Relaxed structures from a DFT study of C on Si's site next to C on Si's site in SiO2 (P3221)

They can include metastable forms, forms that only their symmetry keeps from distorting, and reference structures, such as a clean host or a free molecule. Many lattices were held, and may come from another functional. Learned potentials proposed many of the starting structures, and made any amorphous part.

A supercell with the defect (2 C, 48 O and 22 Si atoms, charge +1, net moment 1 μB), relaxed in r2SCAN:
72
Lattice="0 -8.5203 -5.416 0 8.5203 -5.416 9.8384 0 -5.416" pbc="T T T"
O 8.101 0.772 -13.733
O 8.858 3.319 -13.459
Si 7.017 0.082 -12.763
Si 9.795 4.344 -12.655
Si 9.717 -4.331 -12.638
O 6.118 1.227 -12.057
O 8.842 -3.147 -11.972
O 8.862 5.427 -11.928
O 7.785 -0.753 -11.623
O 3.37 -0.65 -11.508
O 5.648 3.713 -11.328
Si 8.589 -1.955 -10.925
Si 3.787 -2.037 -10.797
Si 6.183 2.261 -10.812
Si 8.695 6.562 -10.795
O 7.686 2.449 -10.269
O 7.689 -5.982 -10.246
O 5.254 -1.844 -10.162
O 2.764 2.312 -10.201
O 0.286 1.674 -9.665
O 7.566 6.057 -9.74
O 7.754 -2.457 -9.634
O 2.757 -2.449 -9.629
O 5.253 1.728 -9.609
Si 8.686 -6.443 -9.062
Si 8.664 2.006 -9.056
Si 6.1 6.303 -9.148
Si 1.309 -2.289 -8.952
Si 6.285 -2.266 -8.999
Si 3.771 1.923 -9.003
O 0.828 -3.711 -8.377
O 8.13 0.632 -8.4
O 5.553 4.991 -8.428
O 5.802 -3.656 -8.313
O 3.333 0.519 -8.309
O 6.059 7.602 -8.202
O 3.786 3.09 -7.885
O 8.698 3.141 -7.906
O 3.834 -5.331 -7.768
O 6.3 -1.157 -7.823
O 1.445 -1.249 -7.711
Si 4.707 4.254 -7.252
Si 4.842 -4.24 -7.172
Si 2.415 -0.112 -7.154
Si 7.238 0.013 -7.207
O 1.333 -7.563 -6.561
O 3.911 -2.908 -6.635
O 6.252 1.094 -6.525
O 3.769 5.317 -6.492
O 1.607 1.006 -6.37
O 0.855 3.553 -6.163
O 5.735 3.639 -6.168
O 0.803 -5.03 -6.105
O 8.207 -0.584 -6.059
O 3.51 -0.805 -6.039
C 4.185 -1.881 -5.903
Si 1.296 -6.406 -5.427
Si 1.363 2.252 -5.366
Si 6.216 2.288 -5.432
O 5.157 -1.878 -5.085
O 0.253 -1.474 -5.028
O 2.759 2.634 -4.666
O 0.246 6.808 -4.603
O 0.297 1.779 -4.252
O 5.218 1.876 -4.218
O 2.777 -2.457 -3.724
Si 3.764 2.071 -3.542
C 1.796 -2.426 -3.029
O 3.213 0.663 -2.964
O 0.973 -3.464 -2.909
O 1.416 -1.354 -2.31
Si 2.37 -0.079 -1.806

A supercell with the defect (2 C, 48 O and 22 Si atoms, charge +1, net moment 1 μB), relaxed in HSE06:
72
Lattice="0 -8.5203 -5.416 0 8.5203 -5.416 9.8384 0 -5.416" pbc="T T T"
O 8.111 0.785 -13.719
O 8.872 3.325 -13.467
Si 7.026 0.083 -12.766
Si 9.806 4.34 -12.655
Si 9.722 -4.329 -12.638
O 6.127 1.219 -12.053
O 8.851 -3.156 -11.961
O 8.879 5.41 -11.911
O 7.784 -0.764 -11.634
O 3.382 -0.66 -11.519
O 5.646 3.699 -11.331
Si 8.579 -1.963 -10.93
Si 3.783 -2.044 -10.797
Si 6.177 2.252 -10.812
Si 8.692 6.551 -10.794
O 7.67 2.447 -10.255
O 7.674 -5.979 -10.229
O 2.748 2.321 -10.186
O 5.238 -1.851 -10.145
O 7.552 6.049 -9.757
O 0.271 1.673 -9.681
O 7.738 -2.461 -9.648
O 2.737 -2.445 -9.646
O 5.235 1.72 -9.623
Si 6.099 6.309 -9.151
Si 8.684 -6.437 -9.061
Si 8.66 2.012 -9.056
Si 1.302 -2.281 -8.95
Si 6.282 -2.265 -8.998
Si 3.766 1.93 -9.003
O 0.833 -3.7 -8.366
O 8.141 0.643 -8.389
O 5.555 5.008 -8.417
O 5.812 -3.646 -8.296
O 3.331 0.536 -8.298
O 6.076 7.612 -8.217
O 3.799 3.1 -7.896
O 8.707 3.152 -7.917
O 3.846 -5.325 -7.777
O 6.31 -1.148 -7.834
O 1.454 -1.241 -7.718
Si 4.715 4.256 -7.252
Si 4.848 -4.241 -7.169
Si 2.422 -0.112 -7.152
Si 7.248 0.012 -7.208
O 1.349 -7.569 -6.551
O 3.923 -2.915 -6.623
O 6.269 1.086 -6.516
O 3.778 5.306 -6.483
O 1.617 0.993 -6.354
O 0.869 3.537 -6.181
O 5.743 3.628 -6.181
O 0.805 -5.04 -6.115
O 8.212 -0.603 -6.072
O 3.513 -0.818 -6.05
C 4.185 -1.887 -5.9
Si 1.293 -6.409 -5.428
Si 1.361 2.244 -5.367
Si 6.214 2.284 -5.434
O 5.142 -1.875 -5.073
O 0.234 -1.459 -5.022
O 2.743 2.633 -4.652
O 0.226 6.81 -4.584
O 0.281 1.781 -4.269
O 5.202 1.876 -4.236
O 2.755 -2.455 -3.736
Si 3.761 2.075 -3.543
C 1.788 -2.415 -3.029
O 3.22 0.67 -2.956
O 0.966 -3.445 -2.902
O 1.429 -1.347 -2.312
Si 2.381 -0.08 -1.804

A supercell with the defect (2 C, 48 O and 22 Si atoms, charge +1, net moment 1 μB), relaxed in PBEsol:
72
Lattice="0 -8.5203 -5.416 0 8.5203 -5.416 9.8384 0 -5.416" pbc="T T T"
O 8.105 0.742 -13.749
O 8.853 3.298 -13.444
Si 7.011 0.082 -12.756
Si 9.789 4.349 -12.659
Si 9.712 -4.33 -12.63
O 6.107 1.249 -12.075
O 8.838 -3.122 -11.984
O 8.834 5.442 -11.957
O 7.773 -0.729 -11.585
O 3.359 -0.635 -11.494
O 5.643 3.733 -11.303
Si 8.611 -1.933 -10.906
Si 3.787 -2.035 -10.798
Si 6.189 2.269 -10.81
Si 8.691 6.567 -10.801
O 7.719 -5.981 -10.268
O 7.707 2.465 -10.284
O 5.272 -1.842 -10.185
O 2.789 2.315 -10.221
O 7.574 6.047 -9.73
O 2.777 -2.461 -9.605
O 7.775 -2.472 -9.616
O 0.314 1.649 -9.649
O 5.277 1.713 -9.591
Si 8.698 -6.461 -9.065
Si 8.668 2.008 -9.053
Si 6.096 6.295 -9.145
Si 1.309 -2.299 -8.954
Si 6.289 -2.273 -9.002
Si 3.778 1.909 -9.003
O 0.828 -3.735 -8.388
O 8.13 0.617 -8.417
O 5.547 4.965 -8.443
O 5.799 -3.673 -8.323
O 3.328 0.494 -8.323
O 6.04 7.587 -8.178
O 3.773 3.07 -7.867
O 8.676 3.137 -7.882
O 3.816 -5.339 -7.75
O 6.283 -1.164 -7.813
O 1.415 -1.259 -7.7
Si 4.835 -4.239 -7.165
Si 2.396 -0.114 -7.154
Si 7.228 0.018 -7.211
Si 4.697 4.249 -7.248
O 1.316 -7.55 -6.588
O 3.898 -2.899 -6.639
O 6.231 1.109 -6.545
O 3.742 5.323 -6.509
O 1.581 1.024 -6.39
O 0.8 -5.011 -6.077
O 0.856 3.59 -6.139
O 5.735 3.664 -6.145
O 3.494 -0.792 -6.025
O 8.2 -0.559 -6.043
C 4.174 -1.873 -5.899
Si 1.305 -6.407 -5.429
Si 1.37 2.268 -5.364
Si 6.226 2.296 -5.43
O 5.156 -1.867 -5.085
O 0.281 -1.468 -5.039
O 2.79 2.642 -4.688
O 0.262 6.806 -4.627
O 0.321 1.786 -4.226
O 5.249 1.87 -4.193
O 2.777 -2.457 -3.746
Si 3.776 2.068 -3.541
C 1.789 -2.43 -3.049
O 3.221 0.644 -2.984
O 0.969 -3.476 -2.933
O 1.405 -1.362 -2.319
Si 2.363 -0.081 -1.816

A supercell with the defect (2 C, 48 O and 22 Si atoms, charge +1, net moment 1 μB), relaxed in RPBE:
72
Lattice="0 -8.5203 -5.416 0 8.5203 -5.416 9.8384 0 -5.416" pbc="T T T"
O 8.127 0.684 -13.766
O 8.82 3.252 -13.395
Si 7.016 0.075 -12.748
Si 9.706 -4.322 -12.627
Si 9.755 4.34 -12.649
O 6.118 1.272 -12.097
O 8.813 -3.102 -12.016
O 8.784 5.438 -11.963
O 7.769 -0.701 -11.543
O 3.341 -0.626 -11.489
O 5.648 3.75 -11.302
Si 8.609 -1.933 -10.906
Si 3.795 -2.028 -10.797
Si 6.205 2.282 -10.816
Si 8.691 6.57 -10.8
O 7.743 -5.995 -10.265
O 7.731 2.482 -10.295
O 5.292 -1.819 -10.202
O 2.813 2.349 -10.233
O 7.59 6.054 -9.702
O 2.804 -2.469 -9.586
O 7.791 -2.5 -9.608
O 0.348 1.653 -9.62
O 5.298 1.707 -9.593
Si 8.711 -6.49 -9.051
Si 8.683 2.003 -9.055
Si 6.099 6.289 -9.134
Si 1.318 -2.307 -8.96
Si 6.295 -2.278 -9.007
Si 3.792 1.91 -9.009
O 5.554 4.94 -8.456
O 0.834 -3.749 -8.397
O 3.328 0.48 -8.352
O 8.145 0.598 -8.434
O 5.778 -3.681 -8.339
O 6.023 7.568 -8.141
O 8.673 3.125 -7.87
O 6.287 -1.171 -7.811
O 3.78 3.05 -7.844
O 3.797 -5.348 -7.744
O 1.394 -1.256 -7.704
Si 4.819 -4.238 -7.165
Si 2.382 -0.102 -7.173
Si 7.235 0.019 -7.216
Si 4.708 4.242 -7.238
O 1.306 -7.524 -6.596
O 3.872 -2.895 -6.621
O 6.23 1.12 -6.561
O 3.746 5.324 -6.508
O 1.554 1.052 -6.435
O 0.852 3.627 -6.113
O 5.76 3.682 -6.126
O 0.795 -4.974 -6.047
O 3.482 -0.769 -6.016
O 8.208 -0.542 -6.033
C 4.165 -1.857 -5.89
Si 1.315 -6.382 -5.422
Si 1.374 2.279 -5.373
Si 6.241 2.295 -5.425
O 5.161 -1.839 -5.082
O 0.284 -1.445 -5.042
O 2.813 2.641 -4.716
O 0.288 6.797 -4.658
O 0.345 1.775 -4.219
O 5.263 1.855 -4.186
O 2.749 -2.487 -3.749
Si 3.778 2.057 -3.547
C 1.756 -2.446 -3.056
O 0.915 -3.491 -2.956
O 3.209 0.626 -3.005
O 1.37 -1.365 -2.322
Si 2.342 -0.08 -1.821
